Relaxed surfaces of ZnSiNi14 (I4/mmm)

Miller indices refer to the conventional cell with roughly a = 7.0 Å, c = 7.0 Å. A slab's termination, or an adsorbate's site, needn't be the most stable one. Unless it was free, the lattice is the bulk crystal's, which may come from another functional.

A (111) slab (84 Ni, 6 Si and 6 Zn atoms, net moment 50.9 μB), relaxed in r2SCAN:
96
Lattice="9.8546 0 0 4.9273 8.5614 0 0 0 24.1031" pbc="T T F"
Zn 9.855 0.031 6.859
Ni 2.517 0.022 7.039
Ni 7.337 0.022 7.039
Ni 3.694 2.163 7.038
Ni 6.161 2.163 7.038
Ni 4.927 4.32 7.046
Ni 7.378 4.311 7.035
Ni 12.331 4.311 7.035
Ni 6.186 6.429 7.049
Ni 13.523 6.429 7.049
Ni 8.627 6.456 7.043
Ni 11.082 6.456 7.043
Si 4.927 0.041 7.103
Ni 8.62 2.208 7.072
Ni 11.089 2.208 7.072
Ni 9.855 4.298 7.074
Ni 3.687 0.733 9.047
Ni 6.168 0.733 9.047
Ni 1.226 0.757 9.018
Ni 8.628 0.757 9.018
Ni 2.437 2.888 9.036
Ni 7.418 2.888 9.036
Si 9.855 2.892 9.042
Ni 3.696 5.048 9.041
Ni 6.158 5.048 9.041
Ni 8.624 5.015 9.018
Ni 11.086 5.015 9.018
Ni 4.927 7.175 9.026
Ni 7.398 7.17 9.017
Ni 9.855 7.177 9.037
Ni 12.311 7.17 9.017
Zn 4.927 2.884 9.055
Ni 9.855 1.486 10.996
Ni 8.618 3.589 11.036
Ni 11.091 3.589 11.036
Si 4.927 5.757 11.031
Ni 7.363 5.756 11.043
Ni 12.346 5.756 11.043
Ni 6.165 7.877 11.008
Ni 13.544 7.877 11.008
Ni 4.927 1.446 11.075
Ni 2.457 1.471 11.05
Ni 7.397 1.471 11.05
Ni 3.684 3.627 11.065
Ni 6.171 3.627 11.065
Zn 9.855 5.743 11.067
Ni 8.614 7.905 11.058
Ni 11.095 7.905 11.058
Zn 9.855 0.064 13.036
Ni 3.684 2.18 13.038
Ni 6.171 2.18 13.038
Ni 4.927 4.361 13.028
Ni 6.168 6.463 13.045
Ni 13.541 6.463 13.045
Si 4.927 0.05 13.072
Ni 2.491 0.051 13.06
Ni 7.363 0.051 13.06
Ni 8.618 2.218 13.068
Ni 11.091 2.218 13.068
Ni 7.397 4.336 13.053
Ni 9.855 4.321 13.107
Ni 12.312 4.336 13.053
Ni 8.617 6.492 13.095
Ni 11.092 6.492 13.095
Zn 4.927 2.923 15.048
Ni 1.231 0.792 15.085
Ni 3.696 0.759 15.062
Ni 6.158 0.759 15.062
Ni 8.624 0.792 15.085
Ni 2.437 2.919 15.067
Ni 7.418 2.919 15.067
Si 9.855 2.915 15.061
Ni 8.628 5.05 15.085
Ni 11.081 5.05 15.085
Ni 3.687 5.074 15.056
Ni 6.168 5.074 15.056
Ni 4.927 7.192 15.066
Ni 7.384 7.199 15.086
Ni 9.855 7.194 15.078
Ni 12.325 7.199 15.086
Ni 9.855 1.509 17.029
Ni 8.62 3.599 17.031
Ni 11.089 3.599 17.031
Si 4.927 5.766 17
Ni 2.477 1.496 17.068
Ni 4.927 1.486 17.057
Ni 7.378 1.496 17.068
Ni 3.694 3.643 17.066
Ni 6.161 3.643 17.066
Ni 7.337 5.785 17.064
Ni 12.372 5.785 17.064
Ni 6.155 7.912 17.06
Ni 8.596 7.939 17.054
Ni 11.113 7.939 17.054
Ni 13.555 7.912 17.06
Zn 9.855 5.776 17.244

A (110) slab (42 Ni, 3 Si and 3 Zn atoms, net moment 24.1 μB), relaxed in r2SCAN with the first 16 atoms held:
48
Lattice="6.0443 0 0 -1.9892 5.7076 0 0 0 27.5234" pbc="T T F"
Ni 2.011 0.692 11.917
Ni -0.009 2.126 11.917
Ni 4.064 3.581 11.917
Ni 2.045 5.016 11.917
Ni 0 0 13.112
Ni 4.036 1.427 13.142
Ni 0.019 4.281 13.142
Ni 2.028 2.854 13.173
Ni 2.036 0.728 14.368
Ni 0.017 2.162 14.368
Ni 4.038 3.545 14.368
Ni 2.019 4.98 14.368
Zn 0 0 15.606
Ni 4.011 1.444 15.606
Si 2.028 2.854 15.606
Ni 0.044 4.263 15.606
Ni 2.014 0.704 7.102
Ni 0.002 2.133 7.102
Ni 4.053 3.575 7.102
Ni 2.041 5.004 7.102
Ni 0 0 8.227
Ni 4.018 1.439 8.167
Ni 2.028 2.854 8.165
Ni 0.037 4.268 8.167
Ni 2.008 0.688 9.446
Ni -0.011 2.123 9.446
Ni 4.066 3.585 9.446
Ni 2.047 5.019 9.446
Si 0 0 10.686
Ni 4.057 1.412 10.683
Zn 2.028 2.854 10.676
Ni -0.002 4.295 10.683
Ni 2.042 0.734 16.841
Ni 0.021 2.17 16.841
Ni 4.034 3.538 16.841
Ni 2.013 4.974 16.841
Ni 0 0 18.02
Ni 2.028 2.854 18.038
Ni 4.051 1.416 18.099
Ni 0.004 4.291 18.099
Ni 2.029 0.721 19.339
Ni 0.013 2.153 19.339
Ni 4.042 3.555 19.339
Ni 2.027 4.987 19.339
Si 0 0 20.285
Ni 4.106 1.377 20.47
Ni -0.05 4.33 20.47
Zn 2.028 2.854 20.553

A (101) slab (42 Ni, 3 Si and 3 Zn atoms, net moment 24.5 μB), relaxed in r2SCAN with the first 16 atoms held:
48
Lattice="6.0443 0 0 2.0275 5.694 0 0 0 27.556" pbc="T T F"
Ni 1.998 1.409 11.929
Ni 3.998 2.82 11.938
Ni 5.997 4.231 11.947
Zn 8.033 5.667 11.938
Ni 3.97 0.68 13.188
Ni 6.006 2.131 13.188
Ni 1.972 3.512 13.188
Ni 4.022 4.943 13.188
Ni 1.97 1.39 14.407
Ni 3.995 2.818 14.385
Si 6.006 4.237 14.407
Ni 8.016 5.655 14.43
Ni 3.978 0.648 15.627
Ni 6.015 2.099 15.627
Ni 1.945 3.53 15.627
Ni 3.995 4.962 15.627
Zn 4.009 2.828 6.949
Ni 1.961 1.383 7.136
Ni 6.049 4.267 7.107
Ni 8.034 5.667 7.097
Ni 3.976 0.708 8.237
Ni 6.014 2.116 8.217
Ni 2 3.508 8.237
Ni 4.01 4.956 8.217
Ni 8.046 5.676 9.433
Si 1.979 1.396 9.507
Ni 3.998 2.82 9.497
Ni 6.024 4.249 9.452
Ni 3.974 0.693 10.692
Ni 6.022 2.126 10.687
Ni 1.986 3.512 10.692
Ni 4.023 4.96 10.687
Ni 1.945 1.372 16.89
Zn 3.978 2.806 16.879
Ni 6.011 4.24 16.862
Ni 8.013 5.652 16.873
Ni 3.964 0.653 18.115
Ni 6.012 2.074 18.114
Ni 1.945 3.515 18.115
Ni 3.971 4.968 18.114
Si 1.973 1.392 19.353
Ni 4.004 2.825 19.397
Ni 5.98 4.218 19.399
Ni 7.981 5.63 19.356
Ni 3.936 0.68 20.458
Ni 6.037 2.064 20.46
Ni 1.96 3.48 20.458
Ni 3.969 4.995 20.46

A (112) slab (56 Ni, 4 Si and 4 Zn atoms, net moment 33.8 μB), relaxed in r2SCAN with the first 24 atoms held:
64
Lattice="6.0443 0 0 0 9.8546 0 0 0 24.7134" pbc="T T F"
Ni 1.972 1.238 10.597
Ni 1.998 3.689 10.561
Ni 1.998 6.166 10.561
Ni 1.972 8.616 10.597
Si 6.006 0 11.288
Ni 6.006 2.433 11.288
Zn 6.006 4.927 11.288
Ni 6.006 7.421 11.288
Ni 3.995 1.238 11.98
Ni 3.97 3.689 12.016
Ni 3.97 6.166 12.016
Ni 3.995 8.616 11.98
Ni 1.945 0 12.698
Ni 1.97 2.464 12.715
Ni 1.995 4.927 12.733
Ni 1.97 7.391 12.715
Ni 6.015 1.238 13.414
Ni 6.015 8.616 13.414
Ni 5.989 3.689 13.45
Ni 5.989 6.166 13.45
Zn 3.978 0 14.142
Ni 3.978 2.494 14.142
Si 3.978 4.927 14.142
Ni 3.978 7.361 14.142
Ni 5.895 0 7.114
Ni 5.983 2.454 7.123
Ni 5.983 7.4 7.123
Ni 0.064 4.927 7.156
Ni 4.026 3.715 7.75
Ni 4.026 6.139 7.75
Ni 4.031 1.273 7.765
Ni 4.031 8.581 7.765
Zn 1.996 0 8.269
Ni 2.016 2.534 8.393
Si 2.029 4.927 8.435
Ni 2.016 7.321 8.393
Ni 6.038 1.225 9.172
Ni 6.035 3.688 9.156
Ni 6.035 6.167 9.156
Ni 6.038 8.63 9.172
Ni 3.993 0 9.886
Ni 3.994 2.469 9.861
Ni 3.976 4.927 9.878
Ni 3.994 7.386 9.861
Ni 1.96 1.242 14.844
Ni 1.98 3.705 14.841
Ni 1.98 6.15 14.841
Ni 1.96 8.612 14.844
Ni 5.991 0 15.543
Ni 5.972 4.927 15.536
Ni 5.972 2.461 15.562
Ni 5.972 7.394 15.562
Ni 3.976 3.701 16.261
Ni 3.976 6.154 16.261
Ni 3.971 1.228 16.359
Ni 3.971 8.627 16.359
Si 2.024 0 16.891
Ni 1.978 2.442 16.951
Ni 1.978 7.412 16.951
Zn 2.052 4.927 17.174
Ni 0.082 1.194 17.573
Ni 6.025 3.679 17.572
Ni 6.025 6.175 17.572
Ni 0.082 8.66 17.573
